Relaxed crystal structures

Ba2TeI2 (R-3m), relaxed in r2SCAN+rVV10:
{"group": "R-3m", "cell": {"a": 5.025, "c": 32.756}, "sites": [["Ba", "6c", 0, 0, 0.3947], ["Te", "3a", 0, 0, 0], ["I", "6c", 0, 0, 0.2161]]}

BaI2 (Pnma), relaxed in r2SCAN+rVV10:
{"group": "Pnma", "cell": {"a": 8.887, "b": 5.271, "c": 10.693}, "sites": [["Ba", "4c", 0.2493, 0.25, 0.1213], ["I", "4c", 0.1439, 0.25, 0.431], ["I", "4c", 0.027, 0.25, 0.8316]]}

BaI2 (P-62m), relaxed in r2SCAN+rVV10:
{"group": "P-62m", "cell": {"a": 9.151, "c": 5.143}, "sites": [["Ba", "1b", 0, 0, 0.5], ["Ba", "2c", "1/3", "2/3", 0], ["I", "3f", 0.2569, 0, 0], ["I", "3g", 0.5927, 0, 0.5]]}

BaHgI2 (Fm-3m), relaxed in r2SCAN+rVV10:
{"group": "Fm-3m", "cell": {"a": 8.424}, "sites": [["Ba", "4a", 0, 0, 0], ["Hg", "4b", 0.5, 0.5, 0.5], ["I", "8c", 0.25, 0.25, 0.25]]}

TlBaI3 (P4/nmm), relaxed in r2SCAN+rVV10:
{"group": "P4/nmm", "origin": 1, "cell": {"a": 5.857, "c": 12.53}, "sites": [["Ba", "2c", 0, 0.5, 0.1632], ["Tl", "2c", 0, 0.5, 0.527], ["I", "2a", 0, 0, 0], ["I", "4f", 0, 0, 0.3289]]}

CsBaI3 (P4/nmm), relaxed in r2SCAN+rVV10:
{"group": "P4/nmm", "origin": 1, "cell": {"a": 5.983, "c": 12.985}, "sites": [["Ba", "2c", 0, 0.5, 0.1546], ["Cs", "2c", 0, 0.5, 0.5114], ["I", "2a", 0, 0, 0], ["I", "4f", 0, 0, 0.3145]]}

BaIBr (Pnma), relaxed in r2SCAN+rVV10:
{"group": "Pnma", "cell": {"a": 8.691, "b": 5.059, "c": 10.068}, "sites": [["Ba", "4c", 0.2702, 0.25, 0.1252], ["Br", "4c", 0.1438, 0.25, 0.4341], ["I", "4c", 0.0284, 0.25, 0.8303]]}

Ba2PbI6 (Immm), relaxed in r2SCAN+rVV10:
{"group": "Immm", "cell": {"a": 5.756, "b": 17.129, "c": 8.134}, "sites": [["Pb", "2a", 0, 0, 0], ["Ba", "4g", 0, 0.3347, 0], ["I", "4j", 0.5, 0, 0.2379], ["I", "8l", 0, 0.162, 0.2448]]}

Ba2SrI6 (Immm), relaxed in r2SCAN+rVV10:
{"group": "Immm", "cell": {"a": 5.778, "b": 17.256, "c": 8.165}, "sites": [["Sr", "2a", 0, 0, 0], ["Ba", "4g", 0, 0.3343, 0], ["I", "4j", 0.5, 0, 0.2414], ["I", "8l", 0, 0.1634, 0.2461]]}

Ba2CaI6 (Immm), relaxed in r2SCAN+rVV10:
{"group": "Immm", "cell": {"a": 5.769, "b": 16.921, "c": 8.105}, "sites": [["Ca", "2a", 0, 0, 0], ["Ba", "4g", 0, 0.335, 0], ["I", "4j", 0.5, 0, 0.234], ["I", "8l", 0, 0.1599, 0.2438]]}
